Relaxed surfaces of Al3Os2Ge2W (P4/mmm)

Miller indices refer to the conventional cell with roughly a = 3.2 Å, c = 11.2 Å. A slab's termination, or an adsorbate's site, needn't be the most stable one. Unless it was free, the lattice is the bulk crystal's, which may come from another functional.

A (001) slab (3 Al, 2 Ge, 2 Os and 1 W atoms), relaxed in r2SCAN with the first 4 atoms held:
8
Lattice="3.1796 0 0 0 3.1796 0 0 0 24.47" pbc="T T F"
Ge 1.59 1.59 10.219
Al 0 0 11.683
Os 1.59 1.59 12.905
Al 0 0 14.392
Ge 1.59 1.59 7.401
W 0 0 8.871
Os 1.59 1.59 15.901
Al 0 0 17.049

A (110) slab (15 Al, 10 Ge, 10 Os and 5 W atoms), relaxed in r2SCAN:
40
Lattice="4.4966 0 0 0 11.1948 0 0 0 23.7331" pbc="T T F"
Ge 0 4.111 7.066
Ge 0 7.084 7.066
Al 2.248 2.672 7.326
Al 2.248 8.523 7.326
Al 2.248 0 7.45
Os 0 1.373 7.515
Os 0 9.821 7.515
W 2.248 5.597 7.553
W 0 5.597 9.393
Al 0 2.729 9.561
Al 0 8.466 9.561
Al 0 0 9.711
Os 2.248 1.506 9.676
Ge 2.248 4.134 9.664
Ge 2.248 7.061 9.664
Os 2.248 9.689 9.676
Al 2.248 0 11.867
Os 0 1.53 11.867
Al 2.248 2.732 11.867
Ge 0 4.204 11.867
W 2.248 5.597 11.867
Ge 0 6.991 11.867
Al 2.248 8.463 11.867
Os 0 9.665 11.867
Al 0 0 14.022
Os 2.248 1.506 14.057
Ge 2.248 4.134 14.069
Ge 2.248 7.061 14.069
Os 2.248 9.689 14.057
Al 0 2.729 14.172
Al 0 8.466 14.172
W 0 5.597 14.34
Os 0 1.373 16.218
W 2.248 5.597 16.18
Os 0 9.821 16.218
Al 2.248 0 16.283
Al 2.248 2.672 16.407
Al 2.248 8.523 16.407
Ge 0 4.111 16.667
Ge 0 7.084 16.667

A (111) slab (30 Al, 20 Ge, 20 Os and 10 W atoms), relaxed in r2SCAN:
80
Lattice="8.9931 0 0 2.2483 11.4183 0 0 0 25.7613" pbc="T T F"
Ge 2.486 7.043 7.315
W 9.47 5.646 7.692
Ge 7.103 6.989 7.767
Al 9.23 8.439 7.95
Al 4.474 8.521 7.863
Ge 8.896 3.29 8.272
Os 6.791 9.447 8.321
Os 2.315 9.762 8.444
Al 4.663 10.988 8.509
Al 8.891 10.954 8.592
Os 8.998 0.845 8.849
Os 4.508 0.925 8.933
Al 2.24 2.165 8.925
Al 6.737 2.153 8.993
Ge 4.497 3.577 9.078
W 6.785 5.02 9.498
W 2.155 5.06 9.493
Ge 4.505 6.294 9.706
Ge 8.946 6.471 9.995
Al 2.277 7.871 10.061
Al 6.689 7.857 10.183
Os 4.492 9.034 10.403
Os 8.999 9.022 10.485
Al 6.751 10.509 10.743
Al 2.234 10.5 10.855
Os 2.234 0.581 10.994
Os 6.758 0.595 11.048
Al 8.991 1.802 11.143
Al 4.504 1.805 11.221
Ge 2.2 3.218 11.343
Ge 6.809 3.245 11.43
W 4.469 4.571 11.801
W 9.047 4.621 11.956
Ge 2.286 6.035 11.954
Ge 6.727 5.959 12.005
Al 4.514 7.393 12.301
Al 8.983 7.412 12.42
Os 2.258 8.573 12.575
Os 6.741 8.612 12.597
Al 4.487 10.084 12.857
Al 9.003 10.097 12.905
Os 4.5 0.15 13.164
Os 8.983 0.189 13.186
Al 2.258 1.35 13.342
Al 6.727 1.369 13.461
Ge 8.955 2.727 13.807
Ge 4.514 2.803 13.756
W 2.194 4.141 13.805
W 6.773 4.191 13.96
Ge 4.433 5.517 14.331
Ge 9.041 5.545 14.419
Al 6.738 6.957 14.54
Al 2.251 6.96 14.618
Os 4.483 8.167 14.713
Os 9.007 8.181 14.767
Al 2.263 9.68 14.906
Al 6.739 9.672 15.018
Os 4.491 11.158 15.276
Os 8.998 11.147 15.358
Al 4.552 0.905 15.579
Al 8.964 0.891 15.701
Ge 2.296 2.291 15.767
Ge 6.736 2.468 16.055
W 4.457 3.742 16.263
W 9.086 3.702 16.268
Ge 6.745 5.185 16.683
Al 4.505 6.61 16.769
Al 9.001 6.598 16.836
Os 6.733 7.838 16.829
Os 2.243 7.917 16.912
Al 4.598 9.227 17.169
Al 8.826 9.193 17.252
Os 2.181 10.418 17.317
Os 6.699 10.733 17.441
Ge 2.346 5.472 17.489
Al 2.011 0.323 17.812
Al 6.768 0.241 17.899
Ge 4.139 1.773 17.995
W 1.771 3.116 18.069
Ge 8.755 1.719 18.446
